Relaxed structures: C2 BaTi2O5(10-1) on Pm-3m KZnF3(110)

1 cell of BaTi2O5(10-1) on 3 of KZnF3(110), with [010] along [001]; the film is strained by +3.0% and −1.5% in the plane and −0.8% along its normal. The learned potential PET-MAD placed the film on the substrate, for up to three pairs of terminations. DFT then relaxed up to 6 Å on each side of the interface, with the rest of the substrate held and the rest of the film rigid, and the same atoms of each slab alone.

The interface (15 Ba, 63 F, 21 K, 75 O, 30 Ti and 21 Zn atoms), relaxed in r2SCAN+rVV10:
225
Lattice="4.0344 0 0 0 17.1165 0 0 0 56" pbc="T T F"
F 2.018 4.292 6.944
F 2.018 9.997 6.944
F 2.018 15.703 6.944
K 4.034 5.515 8.021
K 4.034 11.221 8.021
K 4.034 16.926 8.021
F 4.032 2.564 8.103
F 4.032 8.27 8.103
F 4.032 13.975 8.103
Zn 2.015 2.871 8.161
Zn 2.015 8.576 8.161
Zn 2.015 14.282 8.161
F 2.017 1.279 9.355
F 2.017 6.984 9.355
F 2.017 12.69 9.355
F 2.014 4.135 9.703
F 2.014 9.84 9.703
F 2.014 15.546 9.703
Zn 2.017 5.703 10.946
Zn 2.017 11.408 10.946
Zn 2.017 17.114 10.946
F 0 0.022 10.95
K 0 2.811 10.976
F 0 5.727 10.95
K 0 8.517 10.976
F 0 11.433 10.95
K 0 14.222 10.976
F 2.017 1.426 12.381
F 2.017 4.279 12.381
F 2.017 7.132 12.381
F 2.017 9.985 12.381
F 2.017 12.837 12.381
F 2.017 15.69 12.381
K 0 0 13.808
F 0 2.853 13.808
Zn 2.017 2.853 13.808
K 0 5.705 13.808
F 0 8.558 13.808
Zn 2.017 8.558 13.808
K 0 11.411 13.808
F 0 14.264 13.808
Zn 2.017 14.264 13.808
F 2.017 1.426 15.234
F 2.017 4.279 15.234
F 2.017 7.132 15.234
F 2.017 9.985 15.234
F 2.017 12.837 15.234
F 2.017 15.69 15.234
F 0 0 16.66
Zn 2.017 0 16.66
K 0 2.853 16.66
F 0 5.705 16.66
Zn 2.017 5.705 16.66
K 0 8.558 16.66
F 0 11.411 16.66
Zn 2.017 11.411 16.66
K 0 14.264 16.66
F 2.017 1.426 18.087
F 2.017 4.279 18.087
F 2.017 7.132 18.087
F 2.017 9.985 18.087
F 2.017 12.837 18.087
F 2.017 15.69 18.087
K 0 0 19.513
F 0 2.853 19.513
Zn 2.017 2.853 19.513
K 0 5.705 19.513
F 0 8.558 19.513
Zn 2.017 8.558 19.513
K 0 11.411 19.513
F 0 14.264 19.513
Zn 2.017 14.264 19.513
F 2.017 1.426 20.939
F 2.017 4.279 20.939
F 2.017 7.132 20.939
F 2.017 9.985 20.939
F 2.017 12.837 20.939
F 2.017 15.69 20.939
F 4.033 0.008 22.316
K 0.002 8.575 22.266
K 4.031 14.3 22.343
K 0.004 2.798 22.39
F 0.003 5.748 22.398
Zn 2.02 5.652 22.409
Zn 2.015 11.448 22.354
F 4.033 11.391 22.352
Zn 2.016 17.106 22.352
F 2.02 9.949 23.706
F 2.022 1.378 23.783
F 2.024 4.212 23.812
F 2.01 12.849 23.764
F 2.009 15.725 23.776
F 2.022 7.005 23.981
F 4.025 14.286 24.97
Zn 2.025 8.568 25.067
Zn 2.026 2.658 25.244
F 0.008 8.671 25.209
K 4.022 11.754 25.222
Zn 2 14.347 25.232
F 0.01 2.608 25.251
K 4.016 16.941 25.319
K 0.01 5.356 25.508
F 2 12.75 26.541
F 2.025 3.887 26.694
F 2.072 1.155 26.761
O 2.027 9.309 26.804
O 2.058 15.368 26.891
Ti 0.007 9.353 27.252
O 0.025 5.327 28.129
O 0.092 17.015 28.137
O 0.011 10.748 28.222
Ti 2.179 13.917 28.208
Ti 1.843 16.799 28.217
O 4.01 13.644 28.317
Ba 4.007 2.718 28.368
O 0.015 8.098 28.48
Ti 0.04 6.412 29.395
O 2.005 15.321 29.395
O 2.032 12.425 29.516
O 2.079 0.903 29.727
O 2.043 6.486 29.815
Ba 2.016 9.391 29.934
Ti 0.043 12.41 29.86
O 2.041 3.608 29.953
Ba 4.001 16.206 31.017
Ti 2.078 4.958 31.136
O 0.03 5.385 31.117
O 0.043 10.895 31.075
O 0.092 2.036 31.248
Ti 1.868 2.074 31.231
O 0.011 13.536 31.161
O 0.022 8.156 31.345
O 2.041 3.739 32.527
O 2.1 9.81 32.611
Ti 3.891 9.767 32.614
O 2.026 15.424 32.617
O 2.052 6.466 32.692
Ti 0.055 6.9 32.688
O 2.074 0.956 32.786
Ba 2.001 12.729 32.813
O 0.024 8.222 33.883
Ti 2.041 16.554 33.906
O 0.032 5.335 34.037
Ba 4.029 2.381 34.135
O 0.049 10.941 34.134
O 0.031 16.549 34.229
Ti 2.045 5.331 34.361
O 0.025 13.665 34.384
O 2.075 3.814 35.486
Ba 2.002 9.154 35.457
Ti 0.05 14.985 35.582
O 2.051 15.418 35.575
O 2.036 1.04 35.717
O 2.029 6.461 35.651
O 2.103 12.082 35.675
Ti 3.893 12.119 35.656
O 0.085 2.734 37.012
Ti 1.874 2.697 37.031
O 0.009 8.354 37.034
O 0.022 13.773 36.967
O 0.035 16.513 37.109
Ti 2.072 16.948 37.105
Ba 4.018 5.66 37.231
O 0.057 11.003 37.204
O 2.041 1.152 38.3
Ti 0.023 9.484 38.324
O 2.049 15.382 38.455
O 2.066 3.872 38.552
O 2.049 9.48 38.647
Ba 2.012 12.428 38.552
O 2.042 6.595 38.801
Ti 0.028 15.378 38.779
Ba 4.019 2.085 39.875
O 0.057 13.861 39.904
Ti 2.067 7.916 39.999
O 0.034 8.348 39.993
O 0.086 5.012 40.092
Ti 1.876 5.049 40.074
O 0.019 11.087 40.135
O 0.011 16.508 40.068
O 2.039 6.703 41.384
Ti 3.891 12.745 41.449
O 2.102 12.781 41.43
O 2.026 1.285 41.452
O 2.052 9.444 41.527
Ti 0.055 9.878 41.523
O 2.074 3.934 41.622
Ba 2.001 15.707 41.648
Ti 2.041 2.415 42.741
O 0.024 11.199 42.718
O 0.032 8.312 42.872
Ba 4.029 5.359 42.97
O 0.049 13.919 42.969
O 0.031 2.41 43.064
Ti 2.045 8.308 43.197
O 0.025 16.642 43.219
O 2.065 6.764 44.197
Ba 2.004 12.125 44.206
Ti 0.073 0.899 44.43
O 2.047 1.249 44.407
O 2.042 3.945 44.498
O 2.034 9.439 44.516
O 2.111 15.004 44.522
Ti 3.879 15.166 44.481
O 0.065 5.704 45.741
O 0.021 16.688 45.702
Ti 1.899 5.699 45.787
Ti 2.099 2.764 45.943
O 0.023 2.338 45.955
O 0.014 11.295 45.968
Ba 4.021 8.572 46.201
O 0.055 14.008 46.156
O 2.034 4.179 47.088
Ti 0.025 12.521 47.136
O 2.055 6.87 47.166
O 2.039 1.397 47.351
Ba 2.029 15.865 47.392
O 2.048 12.607 47.586
Ti 0.032 1.45 47.928
O 2.041 9.797 48.05
Ba 4.019 5.073 48.408
O 0.022 16.909 48.564
Ti 2.042 11.249 48.841
O 0.029 11.602 49.045
O 0.024 2.743 49.065

The strained slab of C2 BaTi2O5(10-1) alone (15 Ba, 75 O and 30 Ti atoms), relaxed in r2SCAN+rVV10:
120
Lattice="4.0344 0 0 0 17.1165 0 0 0 35.84" pbc="T T F"
O 2.202 9.498 6.774
O 2.102 15.303 7.062
Ti 3.967 9.506 7.191
O 0.183 0.091 7.94
O 0.04 5.21 8.09
Ti 1.9 16.759 8.213
O 0.046 8.076 8.342
O 0.064 13.643 8.312
Ti 1.929 14.002 8.315
O 0.041 10.749 8.393
Ba 0.022 2.706 8.612
Ti 0.047 6.425 9.239
O 2.057 12.442 9.543
O 1.921 15.403 9.506
O 2.133 0.986 9.653
O 2.053 6.455 9.751
Ba 2.005 9.38 9.857
Ti 4.024 12.383 9.863
O 2.057 3.623 9.954
Ti 2.11 5.042 11.093
O 0.031 5.409 11.068
O 0.058 10.921 11.126
Ba 3.993 16.217 11.102
O 0.003 13.558 11.151
O 0.116 2.042 11.258
Ti 1.906 2.132 11.281
O 0.026 8.142 11.343
O 2.057 3.724 12.493
O 2.105 9.79 12.615
Ti 3.893 9.756 12.606
O 2.028 15.413 12.609
O 2.054 6.455 12.685
Ti 0.057 6.889 12.68
O 2.076 0.945 12.779
Ba 2.003 12.718 12.806
O 0.026 8.211 13.875
Ti 2.043 16.543 13.899
O 0.034 5.324 14.03
Ba 4.032 2.37 14.127
O 0.051 10.931 14.127
O 0.034 16.538 14.222
Ti 2.047 5.32 14.354
O 0.027 13.654 14.376
Ba 2.005 9.143 15.45
O 2.077 3.803 15.479
O 2.031 6.45 15.643
Ti 3.896 12.108 15.649
Ti 0.052 14.974 15.574
O 2.053 15.407 15.568
O 2.039 1.029 15.71
O 2.106 12.07 15.667
O 0.087 2.723 17.005
Ti 1.876 2.686 17.024
O 0.011 8.343 17.027
O 0.024 13.761 16.959
O 0.037 16.502 17.102
Ti 2.074 16.936 17.098
Ba 4.021 5.649 17.224
O 0.059 10.992 17.197
O 2.043 1.141 18.293
Ti 0.025 9.473 18.316
O 2.051 15.371 18.448
O 2.068 3.861 18.545
Ba 2.014 12.418 18.545
O 2.051 9.469 18.639
O 2.044 6.584 18.794
Ti 0.03 15.367 18.772
Ba 4.022 2.074 19.867
O 0.06 13.85 19.896
Ti 2.07 7.905 19.992
O 0.036 8.337 19.985
O 0.088 5.001 20.085
Ti 1.878 5.038 20.067
O 0.021 11.076 20.127
O 0.013 16.497 20.061
O 2.028 1.274 21.445
O 2.041 6.692 21.377
Ti 3.893 12.733 21.441
O 2.104 12.77 21.422
O 2.054 9.433 21.52
Ti 0.057 9.867 21.515
O 2.076 3.923 21.614
Ba 2.003 15.696 21.641
Ti 2.043 2.404 22.734
O 0.026 11.188 22.71
O 0.034 8.301 22.865
Ba 4.032 5.348 22.962
O 0.051 13.908 22.962
O 0.034 2.399 23.057
Ti 2.047 8.297 23.189
O 0.027 16.631 23.212
O 2.067 6.753 24.19
Ba 2.006 12.114 24.198
Ti 0.075 0.888 24.423
O 2.049 1.238 24.4
O 2.044 3.934 24.491
O 2.036 9.428 24.509
O 2.113 14.993 24.515
Ti 3.881 15.155 24.474
O 0.067 5.693 25.733
O 0.024 16.677 25.695
Ti 1.901 5.688 25.78
O 0.025 2.327 25.947
Ti 2.101 2.753 25.935
O 0.016 11.284 25.961
O 0.057 13.997 26.148
Ba 4.024 8.561 26.194
O 2.037 4.168 27.08
Ti 0.027 12.51 27.129
O 2.058 6.859 27.159
O 2.042 1.386 27.344
Ba 2.031 15.854 27.385
O 2.05 12.596 27.579
Ti 0.034 1.439 27.921
O 2.043 9.786 28.042
Ba 4.022 5.062 28.401
O 0.024 16.898 28.556
Ti 2.045 11.238 28.833
O 0.031 11.591 29.038
O 0.026 2.732 29.057

The interface (15 Ba, 63 F, 21 K, 75 O, 30 Ti and 21 Zn atoms), relaxed in r2SCAN+rVV10:
225
Lattice="4.0344 0 0 0 17.1165 0 0 0 56" pbc="T T F"
F 2.018 4.292 6.524
F 2.018 9.997 6.524
F 2.018 15.703 6.524
K 4.034 5.515 7.601
K 4.034 11.221 7.601
K 4.034 16.926 7.601
F 4.032 2.564 7.682
Zn 2.015 2.871 7.74
F 4.032 8.27 7.682
Zn 2.015 8.576 7.74
F 4.032 13.975 7.682
Zn 2.015 14.282 7.74
F 2.017 1.279 8.934
F 2.017 6.984 8.934
F 2.017 12.69 8.934
F 2.014 4.135 9.283
F 2.014 9.84 9.283
F 2.014 15.546 9.283
F 0 0.022 10.53
F 0 5.727 10.53
Zn 2.017 5.703 10.525
F 0 11.433 10.53
Zn 2.017 11.408 10.525
Zn 2.017 17.114 10.525
K 0 2.811 10.556
K 0 8.517 10.556
K 0 14.222 10.556
F 2.017 1.426 11.961
F 2.017 4.279 11.961
F 2.017 7.132 11.961
F 2.017 9.985 11.961
F 2.017 12.837 11.961
F 2.017 15.69 11.961
K 0 0 13.387
F 0 2.853 13.387
Zn 2.017 2.853 13.387
K 0 5.705 13.387
F 0 8.558 13.387
Zn 2.017 8.558 13.387
K 0 11.411 13.387
F 0 14.264 13.387
Zn 2.017 14.264 13.387
F 2.017 1.426 14.814
F 2.017 4.279 14.814
F 2.017 7.132 14.814
F 2.017 9.985 14.814
F 2.017 12.837 14.814
F 2.017 15.69 14.814
F 0 0 16.24
Zn 2.017 0 16.24
K 0 2.853 16.24
F 0 5.705 16.24
Zn 2.017 5.705 16.24
K 0 8.558 16.24
F 0 11.411 16.24
Zn 2.017 11.411 16.24
K 0 14.264 16.24
F 2.017 1.426 17.666
F 2.017 4.279 17.666
F 2.017 7.132 17.666
F 2.017 9.985 17.666
F 2.017 12.837 17.666
F 2.017 15.69 17.666
K 0 0 19.093
F 0 2.853 19.093
Zn 2.017 2.853 19.093
K 0 5.705 19.093
F 0 8.558 19.093
Zn 2.017 8.558 19.093
K 0 11.411 19.093
F 0 14.264 19.093
Zn 2.017 14.264 19.093
F 2.017 1.426 20.519
F 2.017 4.279 20.519
F 2.017 7.132 20.519
F 2.017 9.985 20.519
F 2.017 12.837 20.519
F 2.017 15.69 20.519
K 0.004 2.84 21.925
F 4.033 5.647 21.928
Zn 2.016 5.701 21.925
K 4.034 8.558 21.907
Zn 2.017 11.395 21.946
F 4.034 11.427 21.915
K 0.001 14.234 21.915
Zn 2.02 0.008 21.973
F 0.003 0.095 21.961
F 2.019 15.581 23.19
F 2.016 9.912 23.292
F 2.022 4.244 23.366
F 2.01 7.034 23.375
F 2.017 12.682 23.5
F 2.027 1.39 23.569
F 4.033 8.563 24.544
F 0.002 13.938 24.676
Zn 2.018 14.248 24.699
Zn 2.03 2.919 24.778
K 4.018 5.881 24.85
Zn 2.007 8.513 24.762
K 4.029 11.237 24.759
F 0.016 2.775 25.042
K 0.004 16.833 25.028
F 2.022 15.572 25.965
F 2 10.123 26.104
F 2.056 4.207 26.303
O 2.081 7.435 26.403
O 0.018 0.516 27.44
O 0.105 5.761 27.583
Ti 2.189 8.875 27.703
Ti 1.865 5.983 27.766
O 4.016 9.203 27.821
Ba 4.027 3 28.013
O 0.013 14.728 28.026
Ti 0.03 16.382 28.636
O 1.999 7.466 28.908
O 2.035 10.366 29.02
O 2.078 4.767 29.208
Ba 2.022 13.628 29.201
O 2.032 16.383 29.213
O 2.046 2.07 29.44
Ti 0.041 10.311 29.475
O 0.043 11.904 30.424
Ti 2.128 0.624 30.546
O 0.011 0.24 30.566
Ba 3.999 6.521 30.561
Ti 1.871 3.502 30.786
O 0.089 3.63 30.754
O 0.01 9.192 30.752
O 0.023 14.606 30.855
O 2.03 1.947 31.988
O 2.106 12.94 32.043
O 2.02 7.399 32.118
Ti 3.881 13.036 32.059
Ti 0.063 15.903 32.145
O 2.044 16.329 32.142
O 2.076 4.719 32.267
Ba 2.002 10.063 32.346
Ti 2.034 6.227 33.374
O 0.018 14.559 33.351
O 0.025 0.329 33.506
Ba 4.023 3.283 33.603
O 0.043 11.839 33.603
O 0.025 6.231 33.697
Ti 2.039 0.333 33.83
O 0.019 9.116 33.852
Ba 1.996 13.626 34.925
O 2.068 1.85 34.954
O 2.045 7.363 35.044
Ti 0.044 7.796 35.05
O 2.097 10.699 35.143
Ti 3.887 10.662 35.124
O 2.022 16.32 35.119
O 2.03 4.624 35.185
O 0.016 9.008 36.435
O 0.078 2.93 36.48
Ti 1.868 2.967 36.499
O 0.002 14.426 36.502
Ti 2.066 5.833 36.573
O 0.028 6.268 36.578
Ba 4.012 0.004 36.699
O 0.051 11.777 36.672
O 2.035 4.512 37.768
Ti 0.017 13.296 37.792
O 2.043 7.399 37.923
O 2.06 1.792 38.02
Ba 2.006 10.352 38.02
O 2.042 13.301 38.115
Ti 0.022 7.403 38.247
O 2.036 16.185 38.27
Ba 4.013 3.579 39.343
O 0.051 8.92 39.372
Ti 1.87 0.615 39.542
O 0.005 6.273 39.536
O 0.028 14.433 39.461
Ti 2.061 14.865 39.467
O 0.08 0.652 39.56
O 0.013 11.694 39.603
O 2.019 4.379 40.92
O 2.096 9.999 40.898
Ti 3.885 10.036 40.917
O 2.033 16.078 40.852
Ti 0.048 12.903 40.991
O 2.046 13.337 40.995
O 2.068 1.73 41.09
Ba 1.995 7.074 41.117
Ti 2.034 3.249 42.209
O 0.018 11.582 42.186
O 0.025 14.468 42.341
Ba 4.023 0.305 42.438
O 0.043 8.862 42.438
O 0.025 3.254 42.532
O 0.019 6.138 42.687
Ti 2.039 14.472 42.665
Ba 1.984 10.613 43.711
O 2.094 15.961 43.807
O 2.047 4.375 43.892
Ti 0.07 4.812 43.895
O 2.012 13.291 43.905
Ti 3.878 7.668 43.989
O 2.103 7.75 43.98
O 2.04 1.624 44.052
O 0.022 6.092 45.186
Ti 1.892 0.109 45.268
O 4.016 11.525 45.321
O 0.112 17.075 45.314
Ba 3.979 14.21 45.428
Ti 2.153 3.005 45.494
O 0.013 3.342 45.466
O 0.053 8.807 45.575
O 2.059 1.546 46.601
Ti 4.022 10.378 46.581
O 2.037 4.348 46.812
Ba 2.022 7.121 46.858
O 2.131 16.001 46.931
O 2.052 10.261 47.03
O 1.925 13.291 47.035
Ti 0.037 4.369 47.41
Ba 0.021 0.727 47.999
O 0.021 6.025 48.028
O 0.04 11.478 48.226
Ti 1.975 11.927 48.248
Ti 1.872 14.701 48.302
O 0.031 3.127 48.582
O 0.174 15.113 48.628
O 2.092 13.182 49.489

The strained slab of C2 BaTi2O5(10-1) alone (15 Ba, 75 O and 30 Ti atoms), relaxed in r2SCAN+rVV10:
120
Lattice="4.0344 0 0 0 17.1165 0 0 0 36" pbc="T T F"
O 2.103 7.508 6.532
O 0.177 5.591 7.401
O 0.022 0.446 7.451
Ti 1.878 5.997 7.71
Ti 1.977 8.766 7.771
O 0.042 9.219 7.787
Ba 0.024 2.871 8.018
O 0.017 14.672 7.987
Ti 0.033 16.322 8.625
O 1.914 7.402 8.984
O 2.052 10.421 8.98
O 2.133 4.697 9.09
Ba 2.022 13.558 9.152
O 2.035 16.338 9.214
O 2.062 2.034 9.411
Ti 4.024 10.319 9.431
O 0.052 11.894 10.43
Ti 2.146 0.575 10.522
O 0.013 0.232 10.554
Ba 3.98 6.48 10.595
O 0.112 3.613 10.704
O 4.018 9.174 10.693
Ti 1.898 3.468 10.75
O 0.024 14.602 10.829
O 2.041 1.951 11.957
O 2.106 12.938 12.029
Ti 3.881 13.025 12.034
O 2.012 7.399 12.108
Ti 0.066 15.885 12.124
O 2.047 16.324 12.123
O 2.089 4.729 12.21
Ba 1.985 10.068 12.302
O 0.018 14.551 13.33
Ti 2.035 6.219 13.353
O 0.026 0.321 13.484
Ba 4.024 3.274 13.582
O 0.043 11.831 13.582
O 0.026 6.223 13.676
Ti 2.039 0.325 13.809
O 0.019 9.108 13.831
O 2.069 1.842 14.933
Ba 1.997 13.618 14.904
O 2.045 7.355 15.022
Ti 0.044 7.787 15.029
O 2.098 10.691 15.122
Ti 3.888 10.653 15.103
O 2.023 16.311 15.098
O 2.031 4.616 15.164
O 0.016 9 16.414
O 0.079 2.922 16.459
Ti 1.868 2.958 16.478
O 0.003 14.418 16.481
Ti 2.066 5.825 16.552
O 0.029 6.259 16.557
O 0.051 11.769 16.651
Ba 4.013 17.113 16.678
O 2.035 4.504 17.747
Ti 0.018 13.288 17.771
O 2.043 7.391 17.902
O 2.061 1.784 17.999
Ba 2.006 10.344 17.999
O 2.043 13.293 18.094
Ti 0.022 7.395 18.226
O 2.037 16.177 18.248
Ba 4.014 3.571 19.322
O 0.052 8.912 19.351
O 0.028 14.424 19.44
Ti 2.062 14.857 19.446
O 0.08 0.644 19.539
Ti 1.87 0.606 19.521
O 0.005 6.264 19.515
O 0.013 11.686 19.582
O 2.033 16.069 20.831
O 2.02 4.371 20.899
O 2.096 9.991 20.877
Ti 3.885 10.028 20.896
Ti 0.049 12.894 20.97
O 2.046 13.329 20.974
O 2.068 1.722 21.069
Ba 1.995 7.066 21.096
Ti 2.035 3.241 22.188
O 0.018 11.573 22.165
O 0.026 14.46 22.32
Ba 4.024 0.297 22.417
O 0.043 8.853 22.417
O 0.026 3.246 22.511
Ti 2.039 14.464 22.644
O 0.019 6.13 22.666
Ba 1.984 10.604 23.69
O 2.095 15.953 23.786
O 2.047 4.367 23.871
Ti 0.07 4.804 23.874
O 2.013 13.283 23.884
O 2.041 1.616 24.031
O 2.104 7.742 23.959
Ti 3.878 7.66 23.968
Ti 1.892 0.101 25.247
O 0.022 6.084 25.165
O 4.017 11.516 25.3
O 0.113 17.067 25.293
O 0.013 3.334 25.445
Ba 3.98 14.201 25.407
Ti 2.154 2.997 25.473
O 0.053 8.799 25.554
O 2.059 1.537 26.58
Ti 4.022 10.369 26.56
O 2.038 4.34 26.791
Ba 2.023 7.113 26.837
O 2.132 15.993 26.91
O 2.052 10.252 27.009
O 1.925 13.283 27.014
Ti 0.037 4.361 27.389
Ba 0.021 0.719 27.978
O 0.022 6.017 28.007
O 0.041 11.47 28.205
Ti 1.976 11.918 28.227
Ti 1.872 14.693 28.28
O 0.032 3.119 28.561
O 0.175 15.104 28.607
O 2.092 13.173 29.468

The interface (15 Ba, 63 F, 21 K, 75 O, 30 Ti and 21 Zn atoms), relaxed in r2SCAN+rVV10:
225
Lattice="4.0344 0 0 0 17.1165 0 0 0 56" pbc="T T F"
F 2.018 4.292 6.569
F 2.018 9.997 6.569
F 2.018 15.703 6.569
K 4.034 5.515 7.646
K 4.034 11.221 7.646
K 4.034 16.926 7.646
F 4.032 2.564 7.727
F 4.032 8.27 7.727
F 4.032 13.975 7.727
Zn 2.015 2.871 7.785
Zn 2.015 8.576 7.785
Zn 2.015 14.282 7.785
F 2.017 1.279 8.98
F 2.017 6.984 8.98
F 2.017 12.69 8.98
F 2.014 4.135 9.328
F 2.014 9.84 9.328
F 2.014 15.546 9.328
F 0 0.022 10.575
K 0 2.811 10.601
F 0 5.727 10.575
Zn 2.017 5.703 10.571
K 0 8.517 10.601
F 0 11.433 10.575
Zn 2.017 11.408 10.571
K 0 14.222 10.601
Zn 2.017 17.114 10.571
F 2.017 1.426 12.006
F 2.017 4.279 12.006
F 2.017 7.132 12.006
F 2.017 9.985 12.006
F 2.017 12.837 12.006
F 2.017 15.69 12.006
K 0 0 13.432
F 0 2.853 13.432
Zn 2.017 2.853 13.432
K 0 5.705 13.432
F 0 8.558 13.432
Zn 2.017 8.558 13.432
K 0 11.411 13.432
F 0 14.264 13.432
Zn 2.017 14.264 13.432
F 2.017 1.426 14.859
F 2.017 4.279 14.859
F 2.017 7.132 14.859
F 2.017 9.985 14.859
F 2.017 12.837 14.859
F 2.017 15.69 14.859
F 0 0 16.285
Zn 2.017 0 16.285
K 0 2.853 16.285
F 0 5.705 16.285
Zn 2.017 5.705 16.285
K 0 8.558 16.285
F 0 11.411 16.285
Zn 2.017 11.411 16.285
K 0 14.264 16.285
F 2.017 1.426 17.711
F 2.017 4.279 17.711
F 2.017 7.132 17.711
F 2.017 9.985 17.711
F 2.017 12.837 17.711
F 2.017 15.69 17.711
K 0 0 19.138
F 0 2.853 19.138
Zn 2.017 2.853 19.138
K 0 5.705 19.138
F 0 8.558 19.138
Zn 2.017 8.558 19.138
K 0 11.411 19.138
F 0 14.264 19.138
Zn 2.017 14.264 19.138
F 2.017 1.426 20.564
F 2.017 4.279 20.564
F 2.017 7.132 20.564
F 2.017 9.985 20.564
F 2.017 12.837 20.564
F 2.017 15.69 20.564
F 0.009 11.487 21.916
K 4.024 14.255 21.883
Zn 1.986 0.017 21.975
F 4.007 0.041 22.008
K 4.02 2.893 21.979
F 0.019 5.702 22.014
Zn 2.037 5.745 22.048
Zn 2.026 11.361 21.963
K 0.054 8.533 22.08
F 2.036 15.539 23.174
F 2.108 9.914 23.298
F 1.931 1.424 23.435
F 1.985 4.327 23.529
F 1.954 12.727 23.505
F 2.118 7.05 23.614
K 4.015 11.241 24.536
Zn 1.927 14.274 24.649
F 3.97 3.016 24.747
F 0.19 8.591 24.749
K 3.792 0.309 24.932
Zn 1.962 2.877 24.851
F 3.924 14 24.904
K 0.059 5.763 24.973
Zn 2.185 8.441 25.19
F 1.68 15.9 25.677
F 1.86 10.296 25.981
F 1.842 1.822 26.402
O 2.94 7.534 26.806
O 3.288 4.776 27.461
O 3.543 16.46 27.516
Ti 1.47 16.061 27.605
Ba 3.518 10.112 27.897
Ti 3.15 6.373 28.178
O 1.491 14.55 28.317
O 1.301 6.282 28.732
O 1.481 0.281 28.939
Ba 1.329 3.52 28.861
O 1.46 9.034 29.137
O 1.472 11.724 29.106
Ti 3.481 0.265 29.251
Ba 3.443 13.518 30.037
O 3.481 1.875 30.078
O 3.365 7.185 30.159
Ti 1.363 7.641 30.276
O 3.384 4.463 30.496
O 3.509 10.549 30.522
Ti 1.337 10.574 30.482
O 3.458 16.197 30.475
O 1.476 2.776 31.721
O 1.403 8.784 31.712
O 1.42 14.289 31.716
Ti 3.244 2.893 31.759
Ti 3.437 5.748 31.799
O 1.392 6.126 31.794
O 1.449 11.606 32.068
Ba 1.399 16.969 32.065
O 3.43 4.394 33.019
Ti 1.412 13.179 33.042
O 3.438 7.281 33.174
O 3.455 1.674 33.271
Ba 3.401 10.235 33.271
O 3.438 13.183 33.365
Ti 1.417 7.285 33.498
O 3.431 16.068 33.52
Ba 1.374 3.462 34.593
O 1.446 8.802 34.622
O 1.423 14.315 34.712
Ti 3.456 14.747 34.718
O 1.475 0.534 34.811
Ti 3.265 0.497 34.793
O 1.4 6.155 34.787
O 1.408 11.576 34.853
O 3.491 9.882 36.148
O 3.428 15.96 36.103
O 3.414 4.262 36.171
Ti 1.246 9.918 36.167
Ti 1.443 12.785 36.242
O 3.44 13.219 36.246
O 3.463 1.613 36.34
Ba 3.39 6.956 36.367
O 1.413 11.464 37.436
Ti 3.429 3.132 37.46
O 1.42 14.351 37.591
Ba 1.384 0.187 37.688
O 1.438 8.744 37.688
O 1.42 3.136 37.783
O 1.414 6.021 37.938
Ti 3.434 14.355 37.915
Ba 3.391 10.531 39.011
O 3.463 15.872 39.04
O 3.44 4.268 39.129
Ti 1.439 4.7 39.136
Ti 1.248 7.567 39.21
O 3.492 7.604 39.228
O 3.417 13.224 39.204
O 3.425 1.529 39.271
O 1.411 5.913 40.52
O 1.397 11.331 40.588
O 1.473 16.951 40.566
Ti 3.263 16.988 40.585
Ti 3.461 2.738 40.659
O 1.423 3.172 40.663
O 1.446 8.682 40.758
Ba 1.373 14.026 40.785
O 3.43 1.417 41.854
Ti 1.412 10.201 41.877
O 3.438 4.304 42.009
Ba 3.401 7.257 42.106
O 3.455 15.813 42.106
O 3.438 10.206 42.201
Ti 1.417 4.308 42.333
O 3.431 13.09 42.355
Ba 1.374 0.484 43.428
O 1.446 5.825 43.457
O 1.423 11.337 43.547
O 1.4 3.177 43.622
Ti 3.456 11.77 43.553
Ti 3.265 14.636 43.628
O 1.475 14.673 43.646
O 1.408 8.599 43.689
Ti 1.258 7.005 44.944
O 3.429 13.017 44.885
O 3.505 6.923 44.966
O 3.405 1.318 45.073
Ba 3.377 3.968 45.136
Ti 1.488 9.914 45.11
O 3.463 15.8 45.104
O 3.427 10.274 45.152
O 1.415 8.505 46.251
Ti 3.444 0.152 46.367
Ba 1.374 14.26 46.371
O 1.415 11.317 46.476
O 1.475 5.877 46.574
O 1.397 0.199 46.683
O 1.35 3.167 46.725
Ti 3.451 11.289 46.994
Ba 3.408 7.598 47.597
O 3.429 15.623 47.836
O 3.39 1.426 47.903
Ti 1.508 1.775 47.91
O 3.448 12.942 47.878
Ti 1.236 4.525 48.016
O 3.44 10.078 48.149
O 3.554 4.978 48.286
Ti 3.339 14.371 49.029
O 1.435 3.077 49.175
O 1.566 14.365 49.447
